Relaxed structures: Os(0001) on Ta-ended TaN(0001) (ε-TaN structure)

The metal film is strained to fit the substrate, and the learned potential PET-MAD placed it. DFT then relaxed the substrate's upper half and the film's two nearest planes, with the rest of the film rigid.

The interface (45 N, 72 Os and 45 Ta atoms), relaxed in r2SCAN+rVV10:
162
Lattice="5.189 0 0 -2.5945 22.469 0 0 0 26.825" pbc="T T F"
Ta 0 0 5.5
N 1.933 0 5.515
N 4.222 1.674 5.515
N 1.627 2.819 5.515
Ta 2.594 4.494 5.5
N 4.527 4.494 5.515
N 1.628 6.168 5.515
N 4.222 7.313 5.515
Ta 0 8.987 5.5
N 1.933 8.987 5.515
N -0.967 10.662 5.515
N 1.627 11.807 5.515
N -0.662 13.481 5.515
Ta 2.594 13.481 5.5
N 1.628 15.155 5.515
N -0.967 16.301 5.515
Ta 0 17.975 5.5
N 1.933 17.975 5.515
N -0.967 19.649 5.515
N 1.628 20.794 5.515
Ta 2.594 1.498 6.701
Ta 0 2.996 6.701
Ta 0 5.992 6.701
Ta 2.594 7.49 6.701
Ta 2.594 10.486 6.701
Ta 0 11.983 6.701
Ta 0 14.979 6.701
Ta 2.594 16.477 6.701
Ta 2.594 19.473 6.701
Ta 0 20.971 6.701
Ta 0 0 8.281
N 2.038 0 8.281
N 4.17 1.765 8.281
N 1.576 2.729 8.281
Ta 2.595 4.494 8.281
N 4.632 4.494 8.281
N 1.576 6.259 8.281
N 4.17 7.223 8.281
Ta 0 8.988 8.281
N 2.038 8.988 8.281
N -1.019 10.752 8.281
N 1.576 11.717 8.281
N -0.557 13.481 8.281
Ta 2.595 13.481 8.281
N 1.576 15.246 8.281
N -1.019 16.21 8.281
Ta 0 17.975 8.281
N 2.038 17.975 8.281
N -1.019 19.74 8.281
N 1.576 20.704 8.281
Ta 2.595 1.491 9.721
Ta 0.003 2.997 9.719
Ta 0.017 6.009 9.715
Ta 2.614 7.508 9.708
Ta 2.61 10.506 9.692
Ta 0.008 11.993 9.684
Ta -0.015 14.976 9.669
Ta 2.574 16.465 9.688
Ta 2.578 19.451 9.711
Ta -0.013 20.953 9.715
N -0.975 10.795 11.149
N 1.593 11.752 11.139
N -0.58 13.496 11.091
N 1.541 15.212 11.134
N -1.073 16.193 11.093
N 4.178 1.751 11.213
N 1.585 2.728 11.2
N 4.657 4.529 11.193
N 1.621 6.305 11.196
N 4.214 7.274 11.183
N 2.09 9.055 11.162
Ta 2.597 13.499 11.233
N 1.991 17.903 11.188
N -1.051 19.688 11.201
N 1.544 20.642 11.189
N -0.58 22.44 11.199
Ta 0.055 9.057 11.319
Ta -0.047 17.905 11.325
Ta 2.611 4.51 11.365
Ta 2.559 22.405 11.37
Ta -0.092 15 12.531
Ta 2.598 1.458 12.629
Ta 0.001 3.044 12.613
Ta 0.064 6.064 12.624
Ta 2.653 7.612 12.591
Ta 2.662 10.63 12.59
Ta 0.028 12.097 12.563
Ta 2.541 16.361 12.618
Ta 2.561 19.345 12.62
Ta -0.05 20.923 12.617
Os 2.622 4.482 14.01
Os 0.158 9.159 13.963
Os -0.184 17.484 14.016
Os 2.486 22.2 14.031
Os 3.554 14.048 14.459
Os 1.792 12.156 14.727
Os 1.16 14.923 14.73
Os 3.9 2.121 14.831
Os 1.283 2.223 14.828
Os 0.017 4.603 14.841
Os 1.458 6.905 14.829
Os 4.051 7.047 14.823
Os 2.753 9.389 14.806
Os -1.434 19.806 14.848
Os 1.12 19.818 14.805
Os -0.856 11.53 14.851
Os 2.337 17.467 14.876
Os -0.146 22.285 14.856
Os -0.566 13.916 16.814
Os -0.923 8.776 16.932
Os 0.807 16.235 16.908
Os -0.273 18.692 16.927
Os -0.043 1.238 16.97
Os 2.561 1.382 16.999
Os 1.414 3.836 16.958
Os 3.95 3.772 16.983
Os 0.184 6.248 17
Os 2.785 6.226 17.003
Os 1.603 8.748 16.99
Os 2.977 11.119 16.957
Os 0.463 11.28 16.972
Os 2.025 13.697 16.99
Os -1.747 16.317 16.967
Os 2.335 18.963 16.993
Os -1.484 21.308 16.983
Os 1.146 21.343 16.976
Os 1.278 2.169 19.087
Os 3.873 2.169 19.087
Os 0.125 4.665 19.087
Os 2.719 4.665 19.087
Os 1.566 7.162 19.087
Os 4.161 7.162 19.087
Os 0.413 9.659 19.087
Os 3.008 9.659 19.087
Os -0.74 12.155 19.087
Os 1.855 12.155 19.087
Os 0.701 14.652 19.087
Os 3.296 14.652 19.087
Os -0.452 17.148 19.087
Os 2.143 17.148 19.087
Os -1.605 19.645 19.087
Os 0.99 19.645 19.087
Os -0.163 22.141 19.087
Os 2.431 22.141 19.087
Os -0.067 1.337 21.243
Os 2.527 1.337 21.243
Os 1.374 3.833 21.243
Os 3.969 3.833 21.243
Os 0.221 6.33 21.243
Os 2.816 6.33 21.243
Os -0.932 8.826 21.243
Os 1.662 8.826 21.243
Os 0.509 11.323 21.243
Os 3.104 11.323 21.243
Os -0.644 13.819 21.243
Os 1.951 13.819 21.243
Os -1.797 16.316 21.243
Os 0.798 16.316 21.243
Os -0.356 18.812 21.243
Os 2.239 18.812 21.243
Os -1.509 21.309 21.243
Os 1.086 21.309 21.243

The strained film alone (72 Os atoms), relaxed in r2SCAN+rVV10:
72
Lattice="5.189 0 0 -2.5945 22.469 0 0 0 26.825" pbc="T T F"
Os 3.867 2.098 14.842
Os 2.705 4.517 14.828
Os 1.569 7.099 14.84
Os 0.415 9.538 14.832
Os -0.732 12.127 14.849
Os 3.305 14.599 14.848
Os 2.407 22.018 14.837
Os 1.274 2.255 14.876
Os 0.12 4.813 14.881
Os 4.162 7.263 14.874
Os 3.022 9.819 14.874
Os 1.861 12.238 14.869
Os 0.724 14.775 14.865
Os -0.462 17.142 14.859
Os 2.143 17.17 14.865
Os -1.599 19.644 14.853
Os 0.994 19.689 14.866
Os -0.176 22.244 14.878
Os -0.056 1.242 16.941
Os 2.546 1.36 16.936
Os 3.987 3.743 16.934
Os 1.393 3.863 16.932
Os 2.835 6.223 16.94
Os 0.248 6.381 16.936
Os 1.692 8.744 16.932
Os -0.906 8.866 16.931
Os 0.535 11.234 16.939
Os 3.133 11.368 16.936
Os -0.606 13.766 16.932
Os 1.979 13.835 16.935
Os -1.776 16.264 16.936
Os 0.817 16.314 16.942
Os -0.338 18.77 16.94
Os 2.262 18.793 16.933
Os -1.495 21.249 16.939
Os 1.101 21.302 16.934
Os 1.278 2.169 19.087
Os 3.873 2.169 19.087
Os 0.125 4.665 19.087
Os 2.719 4.665 19.087
Os 1.566 7.162 19.087
Os 4.161 7.162 19.087
Os 0.413 9.659 19.087
Os 3.008 9.659 19.087
Os -0.74 12.155 19.087
Os 1.855 12.155 19.087
Os 0.701 14.652 19.087
Os 3.296 14.652 19.087
Os -0.452 17.148 19.087
Os 2.143 17.148 19.087
Os -1.605 19.645 19.087
Os 0.99 19.645 19.087
Os -0.163 22.141 19.087
Os 2.431 22.141 19.087
Os -0.067 1.337 21.243
Os 2.527 1.337 21.243
Os 1.374 3.833 21.243
Os 3.969 3.833 21.243
Os 0.221 6.33 21.243
Os 2.816 6.33 21.243
Os -0.932 8.826 21.243
Os 1.662 8.826 21.243
Os 0.509 11.323 21.243
Os 3.104 11.323 21.243
Os -0.644 13.819 21.243
Os 1.951 13.819 21.243
Os -1.797 16.316 21.243
Os 0.798 16.316 21.243
Os -0.356 18.812 21.243
Os 2.239 18.812 21.243
Os -1.509 21.309 21.243
Os 1.086 21.309 21.243

The substrate's slab alone (45 N and 45 Ta atoms), relaxed in r2SCAN+rVV10:
90
Lattice="5.189 0 0 -2.5945 22.469 0 0 0 26.825" pbc="T T F"
Ta 0 0 5.5
N 1.933 0 5.515
N 4.222 1.674 5.515
N 1.627 2.819 5.515
Ta 2.594 4.494 5.5
N 4.527 4.494 5.515
N 1.628 6.168 5.515
N 4.222 7.313 5.515
Ta 0 8.987 5.5
N 1.933 8.987 5.515
N -0.967 10.662 5.515
N 1.627 11.807 5.515
N -0.662 13.481 5.515
Ta 2.594 13.481 5.5
N 1.628 15.155 5.515
N -0.967 16.301 5.515
Ta 0 17.975 5.5
N 1.933 17.975 5.515
N -0.967 19.649 5.515
N 1.628 20.794 5.515
Ta 2.594 1.498 6.701
Ta 0 2.996 6.701
Ta 0 5.992 6.701
Ta 2.594 7.49 6.701
Ta 2.594 10.486 6.701
Ta 0 11.983 6.701
Ta 0 14.979 6.701
Ta 2.594 16.477 6.701
Ta 2.594 19.473 6.701
Ta 0 20.971 6.701
Ta 0 0 8.281
N 2.038 0 8.281
N 4.17 1.765 8.281
N 1.576 2.729 8.281
Ta 2.595 4.494 8.281
N 4.632 4.494 8.281
N 1.576 6.259 8.281
N 4.17 7.223 8.281
Ta 0 8.988 8.281
N 2.038 8.988 8.281
N -1.019 10.752 8.281
N 1.576 11.717 8.281
N -0.557 13.481 8.281
Ta 2.595 13.481 8.281
N 1.576 15.246 8.281
N -1.019 16.21 8.281
Ta 0 17.975 8.281
N 2.038 17.975 8.281
N -1.019 19.74 8.281
N 1.576 20.704 8.281
Ta 2.594 1.498 9.713
Ta 0 2.995 9.713
Ta -0.001 5.992 9.713
Ta 2.595 7.489 9.713
Ta 2.594 10.485 9.713
Ta 0 11.983 9.713
Ta -0.001 14.979 9.713
Ta 2.595 16.477 9.713
Ta 2.594 19.473 9.713
Ta 0 20.97 9.713
Ta 0 0 11.214
N 2.029 0.002 11.165
N 4.175 1.757 11.164
N 1.579 2.736 11.168
Ta 2.594 4.494 11.214
N 4.624 4.495 11.165
N 1.58 6.25 11.164
N 4.173 7.23 11.168
Ta 0 8.988 11.214
N 2.029 8.989 11.165
N -1.014 10.744 11.164
N 1.579 11.724 11.168
N -0.565 13.483 11.165
Ta 2.594 13.481 11.214
N 1.58 15.238 11.164
N -1.016 16.218 11.168
Ta 0 17.975 11.214
N 2.029 17.977 11.165
N -1.014 19.732 11.164
N 1.579 20.711 11.168
Ta 2.601 1.502 12.581
Ta -0.003 3.004 12.581
Ta 0.006 5.996 12.581
Ta 2.592 7.498 12.581
Ta 2.601 10.49 12.581
Ta -0.003 11.991 12.581
Ta 0.006 14.983 12.581
Ta 2.592 16.485 12.581
Ta 2.6 19.477 12.581
Ta -0.003 20.979 12.581

The strained film alone (72 Os atoms), relaxed in r2SCAN+rVV10:
72
Lattice="5.189 0 0 -2.5945 22.469 0 0 0 26.825" pbc="T T F"
Os 1.643 0.59 14.956
Os 4.237 0.59 14.956
Os 0.49 3.086 14.956
Os 3.084 3.086 14.956
Os 1.931 5.583 14.956
Os 4.526 5.583 14.956
Os 0.778 8.079 14.956
Os 3.373 8.079 14.956
Os -0.375 10.576 14.956
Os 2.219 10.576 14.956
Os 1.066 13.072 14.956
Os 3.661 13.072 14.956
Os -0.087 15.569 14.956
Os 2.508 15.569 14.956
Os -1.24 18.066 14.956
Os 1.355 18.066 14.956
Os 0.201 20.562 14.956
Os 2.796 20.562 14.956
Os 1.757 2.205 17.031
Os 4.351 2.205 17.031
Os 0.604 4.702 17.031
Os 3.198 4.702 17.031
Os -0.549 7.198 17.031
Os 2.045 7.198 17.031
Os 0.892 9.695 17.031
Os 3.487 9.695 17.031
Os -0.261 12.191 17.031
Os 2.334 12.191 17.031
Os -1.414 14.688 17.031
Os 1.18 14.688 17.031
Os 0.027 17.185 17.031
Os 2.622 17.185 17.031
Os -1.126 19.681 17.031
Os 1.469 19.681 17.031
Os -2.279 22.178 17.031
Os 0.316 22.178 17.031
Os 1.639 0.58 19.181
Os 4.234 0.58 19.181
Os 0.486 3.076 19.181
Os 3.081 3.076 19.181
Os 1.928 5.573 19.181
Os 4.522 5.573 19.181
Os 0.775 8.069 19.181
Os 3.369 8.069 19.181
Os -0.378 10.566 19.181
Os 2.216 10.566 19.181
Os 1.063 13.062 19.181
Os 3.658 13.062 19.181
Os -0.09 15.559 19.181
Os 2.504 15.559 19.181
Os -1.243 18.055 19.181
Os 1.351 18.055 19.181
Os 0.198 20.552 19.181
Os 2.793 20.552 19.181
Os 1.736 2.244 21.336
Os 4.33 2.244 21.336
Os 0.582 4.741 21.336
Os 3.177 4.741 21.336
Os -0.571 7.237 21.336
Os 2.024 7.237 21.336
Os 0.871 9.734 21.336
Os 3.465 9.734 21.336
Os -0.282 12.23 21.336
Os 2.312 12.23 21.336
Os -1.435 14.727 21.336
Os 1.159 14.727 21.336
Os 0.006 17.223 21.336
Os 2.601 17.223 21.336
Os -1.147 19.72 21.336
Os 1.447 19.72 21.336
Os -2.3 22.216 21.336
Os 0.294 22.216 21.336
